Relaxed structures: I41/amd Sn(101) on I4/mmm ZrH2(101)

2 cells of Sn(101) on 4 of ZrH2(101), with [010] along [1-3-1]; the film is strained by +4.5% and −2.1% in the plane and −0.7% along its normal. The learned potential PET-MAD placed the film on the substrate, for up to three pairs of terminations. DFT then relaxed up to 6 Å on each side of the interface, with the rest of the substrate held and the rest of the film rigid, and the same atoms of each slab alone.

The interface (H32Sn20Zr16), relaxed in r2SCAN+rVV10:
68
Lattice="0.3654 5.9639 0 -6.6601 0 0 0 0 36" pbc="T T F"
H -5.73 1.489 6.509
H -2.4 1.489 6.509
H -3.882 4.471 6.509
H -0.552 4.471 6.509
Zr -4.033 2.496 7.373
Zr -0.703 2.496 7.373
Zr -5.516 5.478 7.373
Zr -2.186 5.478 7.373
H -4.231 0.552 8.033
H -0.901 0.552 8.033
H -5.713 3.534 8.033
H -2.383 3.534 8.033
H -4.259 2.634 9.402
H -0.929 2.634 9.402
H -5.742 5.616 9.402
H -2.412 5.616 9.402
Zr -4.45 0.69 10.159
Zr -1.12 0.69 10.159
Zr -5.932 3.672 10.159
Zr -2.602 3.672 10.159
H -6.114 1.721 10.842
H -2.784 1.721 10.842
H -4.266 4.703 10.842
H -0.936 4.703 10.842
H -4.614 0.795 12.227
H -1.284 0.793 12.229
H -6.096 3.773 12.228
H -2.766 3.778 12.228
Zr -6.29 1.832 12.923
Zr -2.959 1.837 12.917
Zr -4.444 4.816 12.917
Zr -1.108 4.813 12.919
H -1.268 2.849 13.639
H -4.597 2.851 13.634
H -6.082 5.831 13.635
H -2.75 5.832 13.619
H -6.339 1.866 14.974
H -3.003 1.876 14.965
H -4.492 4.849 14.964
H -1.153 4.845 14.967
Zr -2.804 5.877 15.724
Zr -4.655 2.894 15.752
Zr -1.313 2.888 15.768
Zr -6.134 5.867 15.759
H -4.807 0.925 16.129
H -1.476 0.924 16.143
H -2.962 3.911 16.118
H -6.292 3.906 16.169
Sn -6.26 1.836 18.308
Sn -2.993 1.912 18.268
Sn -4.554 4.896 18.289
Sn -1.352 4.86 18.269
Sn -0.467 4.803 21.109
Sn -3.5 1.794 21.199
Sn -0.487 1.821 21.187
Sn -4.107 4.805 21.293
Sn -5.541 1.835 23.699
Sn -2.028 4.817 23.699
Sn -2.55 1.851 24.306
Sn -5.697 4.833 24.306
Sn -0.488 1.803 26.637
Sn -3.636 4.785 26.637
Sn -4.084 1.81 26.996
Sn -0.571 4.792 26.996
Sn -2.105 1.821 29.316
Sn -5.253 4.803 29.316
Sn -5.776 1.832 29.576
Sn -2.263 4.814 29.576

The strained slab of I41/amd Sn(101) alone (Sn20), relaxed in r2SCAN+rVV10:
20
Lattice="0.3654 5.9639 0 -6.6601 0 0 0 0 25.6" pbc="T T F"
Sn -2.297 1.833 7.323
Sn -5.444 4.815 7.322
Sn -5.978 1.842 7.485
Sn -2.466 4.824 7.485
Sn -4.066 1.833 9.821
Sn -0.553 4.816 9.82
Sn -0.949 1.843 10.19
Sn -4.096 4.825 10.19
Sn -5.564 1.804 12.489
Sn -2.052 4.786 12.489
Sn -2.573 1.821 13.096
Sn -5.721 4.803 13.096
Sn -0.512 1.772 15.426
Sn -3.659 4.754 15.426
Sn -4.107 1.779 15.786
Sn -0.595 4.761 15.786
Sn -2.129 1.79 18.106
Sn -5.276 4.772 18.106
Sn -5.8 1.801 18.366
Sn -2.287 4.783 18.366
